Relaxed structures: Im-3m Na(100) on P63/mcm Y5Ge3(10-10)

6 cells of Na(100) on 2 of Y5Ge3(10-10), with [001] along [1-210]; the film is strained by +2.2% and +1.3% in the plane and −1.9% along its normal. The learned potential PET-MAD placed the film on the substrate, for up to three pairs of terminations. DFT then relaxed up to 6 Å on each side of the interface, with the rest of the substrate held and the rest of the film rigid, and the same atoms of each slab alone.

The interface (Ge24Na36Y40), relaxed in r2SCAN+rVV10:
100
Lattice="0 8.4734 0 -12.8308 0 0 0 0 38.4" pbc="T T F"
Y -8.021 1.106 6.747
Y -1.605 1.106 6.747
Y -11.228 7.368 6.747
Y -4.813 7.368 6.747
Y -12.828 4.241 7.333
Y -9.617 4.233 7.324
Y -6.413 4.241 7.333
Y -3.201 4.233 7.324
Ge -11.22 1.63 7.572
Ge -4.804 1.63 7.572
Ge -8.019 6.837 7.576
Ge -1.603 6.837 7.576
Ge -8.015 2.569 9.284
Ge -1.6 2.569 9.284
Ge -11.217 5.903 9.285
Ge -4.802 5.903 9.285
Y -9.62 0.003 9.709
Y -3.205 0.003 9.709
Y -6.414 8.472 9.709
Y 0.001 8.472 9.709
Y -11.228 3.213 10.379
Y -4.813 3.213 10.379
Y -8.022 5.261 10.377
Y -1.607 5.261 10.377
Ge -11.227 0.904 12.15
Ge -4.811 0.904 12.15
Y -8.019 2.179 12.15
Y -1.604 2.179 12.15
Y -11.227 6.295 12.15
Y -4.811 6.295 12.15
Ge -8.019 7.57 12.15
Ge -1.604 7.57 12.15
Y -11.227 3.208 13.932
Y -4.811 3.208 13.932
Y -8.019 5.266 13.932
Y -1.604 5.266 13.932
Y -9.623 0 14.596
Y -6.415 0 14.596
Y -3.208 0 14.596
Y 0 0 14.596
Ge -8.03 2.562 15.013
Ge -1.601 2.567 15.036
Ge -11.234 5.904 15.026
Ge -4.793 5.909 15.018
Ge -11.229 1.647 16.643
Ge -8.011 6.808 16.649
Ge -4.82 1.659 16.657
Ge -1.605 6.831 16.653
Y -9.616 4.241 17.013
Y -6.414 4.239 16.972
Y -3.211 4.224 17.036
Y 0 4.237 17.04
Y -8.027 1.016 17.678
Y -11.207 7.42 17.703
Y -4.81 7.447 17.688
Y -1.611 1.047 17.75
Ge -8.004 3.249 19.312
Ge -4.827 5.214 19.341
Ge -1.606 3.323 19.401
Ge -11.187 5.164 19.374
Y -11.186 2.268 19.49
Y -5.001 2.334 19.522
Y -7.883 6.135 19.521
Y -1.634 6.222 19.504
Na -8.171 0.771 21.241
Na -11.354 7.542 21.154
Na -4.645 7.651 21.228
Na -1.614 1.08 21.393
Na -9.247 4.083 21.898
Na -12.76 4.249 21.876
Na -3.421 4.265 21.919
Na -6.019 2.213 23.426
Na -6.616 6.165 23.474
Na -10.92 1.665 23.614
Na -1.674 6.792 23.574
Na -10.46 6.406 24.124
Na -4.116 0.041 25.487
Na -8.246 0.115 25.625
Na -0.022 4.122 25.591
Na -4.018 4.305 25.597
Na -8.425 4.011 25.686
Na -12.795 0.049 25.92
Na -10.558 2.107 27.747
Na -6.281 2.107 27.747
Na -2.004 2.107 27.747
Na -10.558 6.344 27.747
Na -6.281 6.344 27.747
Na -2.004 6.344 27.747
Na -12.708 4.21 29.789
Na -8.431 4.21 29.789
Na -4.154 4.21 29.789
Na -12.708 8.447 29.789
Na -8.431 8.447 29.789
Na -4.154 8.447 29.789
Na -10.569 2.096 31.838
Na -6.293 2.096 31.838
Na -2.016 2.096 31.838
Na -10.569 6.333 31.838
Na -6.293 6.333 31.838
Na -2.016 6.333 31.838

The strained slab of Im-3m Na(100) alone (Na36), relaxed in r2SCAN+rVV10:
36
Lattice="0 8.4734 0 -12.8308 0 0 0 0 24" pbc="T T F"
Na -12.691 4.229 6.887
Na -8.399 4.224 6.885
Na -4.138 4.222 6.884
Na -4.131 8.447 6.886
Na -12.688 8.455 6.891
Na -8.4 8.453 6.887
Na -10.548 2.106 8.968
Na -6.263 2.099 8.969
Na -2.003 2.099 8.966
Na -10.543 6.33 8.973
Na -6.267 6.328 8.98
Na -2.006 6.334 8.976
Na -12.689 4.212 10.985
Na -8.41 4.208 10.988
Na -4.129 4.21 10.993
Na -12.686 8.447 10.975
Na -8.41 8.456 10.979
Na -4.131 8.453 10.989
Na -10.544 2.096 13.024
Na -6.267 2.096 13.024
Na -1.99 2.096 13.024
Na -10.544 6.332 13.024
Na -6.267 6.332 13.024
Na -1.99 6.332 13.024
Na -12.694 4.199 15.066
Na -8.418 4.199 15.066
Na -4.141 4.199 15.066
Na -12.694 8.436 15.066
Na -8.418 8.436 15.066
Na -4.141 8.436 15.066
Na -10.556 2.085 17.116
Na -6.279 2.085 17.116
Na -2.002 2.085 17.116
Na -10.556 6.322 17.116
Na -6.279 6.322 17.116
Na -2.002 6.322 17.116

The interface (Ge24Na36Y40), relaxed in r2SCAN+rVV10:
100
Lattice="0 8.4734 0 -12.8308 0 0 0 0 38.4" pbc="T T F"
Y -11.242 2.394 6.716
Y -4.827 2.394 6.716
Y -8.016 6.081 6.72
Y -1.6 6.081 6.72
Ge -8.021 3.244 6.923
Ge -1.605 3.244 6.923
Ge -11.227 5.221 6.928
Ge -4.812 5.221 6.928
Y -8.023 1.028 8.554
Y -1.608 1.028 8.554
Y -11.229 7.441 8.558
Y -4.814 7.441 8.558
Y -9.62 4.238 9.273
Y -6.414 4.231 9.277
Y -3.205 4.238 9.273
Y 0.001 4.231 9.277
Ge -11.219 1.65 9.569
Ge -4.803 1.65 9.569
Ge -8.015 6.821 9.571
Ge -1.6 6.821 9.571
Ge -8.018 2.555 11.246
Ge -1.603 2.555 11.246
Ge -11.224 5.917 11.248
Ge -4.809 5.917 11.248
Y -9.623 0 11.67
Y -6.415 0 11.67
Y -3.208 0 11.67
Y 0 0 11.67
Y -11.227 3.208 12.334
Y -4.811 3.208 12.334
Y -8.019 5.266 12.334
Y -1.604 5.266 12.334
Ge -11.227 0.904 14.116
Ge -4.811 0.904 14.116
Y -8.019 2.179 14.116
Y -1.604 2.179 14.116
Y -11.227 6.295 14.116
Y -4.811 6.295 14.116
Ge -8.019 7.57 14.116
Ge -1.604 7.57 14.116
Y -11.177 3.196 15.903
Y -4.759 3.2 15.915
Y -7.963 5.277 15.902
Y -1.565 5.275 15.917
Y -6.429 0.068 16.565
Y -0.017 0.081 16.571
Y -9.639 8.393 16.575
Y -3.226 8.403 16.566
Ge -8.086 2.579 16.989
Ge -1.693 2.576 16.996
Ge -11.319 5.896 16.995
Ge -4.871 5.895 16.993
Ge -11.158 1.613 18.596
Ge -4.767 1.644 18.617
Ge -1.551 6.829 18.615
Ge -7.961 6.857 18.603
Y -9.625 4.358 18.935
Y -12.828 4.077 18.971
Y -6.422 4.167 18.971
Y -3.212 4.342 19.026
Y -1.733 1.028 19.575
Y -8.079 1.073 19.576
Y -11.405 7.407 19.593
Y -4.94 7.443 19.573
Na -10.881 2.008 21.524
Na -8.473 6.529 21.536
Na -4.835 2.093 21.606
Na -1.679 6.386 21.615
Na -1.243 2.916 22.378
Na -5.248 5.552 22.37
Na -7.943 3.458 22.665
Na -11.391 5.048 22.686
Na -7.321 0.198 23.539
Na -11.992 8.319 23.553
Na -3.254 0.004 23.769
Na -3.254 4.228 24.433
Na -9.814 2.183 25.589
Na -9.507 6.324 25.588
Na -5.582 2.185 25.795
Na -0.93 6.308 25.784
Na -0.904 2.083 25.869
Na -5.595 6.412 25.86
Na -11.805 0.013 27.879
Na -7.528 0.013 27.879
Na -3.251 0.013 27.879
Na -11.805 4.25 27.879
Na -7.528 4.25 27.879
Na -3.251 4.25 27.879
Na -9.678 2.117 29.921
Na -5.401 2.117 29.921
Na -1.124 2.117 29.921
Na -9.678 6.353 29.921
Na -5.401 6.353 29.921
Na -1.124 6.353 29.921
Na -11.816 0.002 31.971
Na -7.539 0.002 31.971
Na -3.263 0.002 31.971
Na -11.816 4.239 31.971
Na -7.539 4.239 31.971
Na -3.263 4.239 31.971

The interface (Ge24Na36Y40), relaxed in r2SCAN+rVV10:
100
Lattice="0 8.4734 0 -12.8308 0 0 0 0 38.4" pbc="T T F"
Ge -8.011 2.413 6.626
Ge -1.596 2.413 6.626
Ge -11.214 6.055 6.628
Ge -4.799 6.055 6.628
Y -9.625 0.006 7.027
Y -3.209 0.006 7.027
Y -6.416 8.466 7.028
Y -0.001 8.466 7.028
Y -11.247 3.263 7.452
Y -4.832 3.263 7.452
Y -8.04 5.208 7.451
Y -1.625 5.208 7.451
Ge -11.228 0.961 9.419
Ge -4.812 0.961 9.419
Y -8.024 2.175 9.439
Y -1.609 2.175 9.439
Y -11.232 6.294 9.439
Y -4.817 6.294 9.439
Ge -8.023 7.51 9.418
Ge -1.608 7.51 9.418
Y -11.232 3.218 11.194
Y -4.816 3.218 11.194
Y -8.021 5.255 11.192
Y -1.605 5.255 11.192
Y -9.623 0 11.862
Y -6.415 0 11.862
Y -3.208 0 11.862
Y 0 0 11.862
Ge -8.019 2.57 12.302
Ge -1.604 2.57 12.302
Ge -11.227 5.903 12.302
Ge -4.811 5.903 12.302
Ge -11.227 1.667 13.867
Ge -4.811 1.667 13.867
Ge -8.019 6.807 13.867
Ge -1.604 6.807 13.867
Y -9.623 4.237 14.308
Y -6.415 4.237 14.308
Y -3.208 4.237 14.308
Y 0 4.237 14.308
Y -8.021 1.036 14.965
Y -1.6 1.021 14.971
Y -11.242 7.44 14.989
Y -4.807 7.444 14.982
Y -4.819 2.032 16.731
Ge -8.034 3.328 16.724
Ge -1.608 3.307 16.734
Ge -4.782 5.16 16.734
Y -8.037 6.454 16.736
Y -11.197 2.025 16.756
Ge -11.242 5.15 16.753
Y -1.615 6.412 16.778
Y -1.635 0.966 18.573
Y -7.957 1.051 18.615
Y -11.208 7.442 18.679
Y -4.853 7.44 18.67
Y -3.207 4.149 19.137
Y -0.008 4.129 19.125
Y -9.628 4.268 19.144
Y -6.414 4.291 19.08
Ge -4.932 1.78 19.547
Ge -11.095 1.758 19.616
Ge -8.022 6.743 19.556
Ge -1.667 6.708 19.688
Na -9.257 0.193 21.609
Na -3.402 0.496 21.648
Na -0.054 0.68 21.676
Na -4.255 5.702 21.932
Na -12.566 5.911 21.924
Na -6.256 2.493 22.245
Na -8.17 5.415 22.183
Na -10.698 3.086 22.607
Na -1.939 3.309 22.96
Na -6.31 7.627 23.885
Na -1.993 7.226 24.22
Na -10.601 7.234 24.315
Na -8.492 1.319 25.444
Na -12.737 1.199 25.548
Na -4.38 4.976 25.535
Na -4.124 1.217 25.559
Na -12.69 4.89 25.675
Na -8.35 4.978 25.665
Na -10.599 3.072 27.759
Na -6.322 3.072 27.759
Na -2.045 3.072 27.759
Na -10.599 7.309 27.759
Na -6.322 7.309 27.759
Na -2.045 7.309 27.759
Na -12.749 0.939 29.801
Na -8.472 0.939 29.801
Na -4.196 0.939 29.801
Na -12.749 5.176 29.801
Na -8.472 5.176 29.801
Na -4.196 5.176 29.801
Na -10.611 3.062 31.851
Na -6.334 3.062 31.851
Na -2.057 3.062 31.851
Na -10.611 7.298 31.851
Na -6.334 7.298 31.851
Na -2.057 7.298 31.851
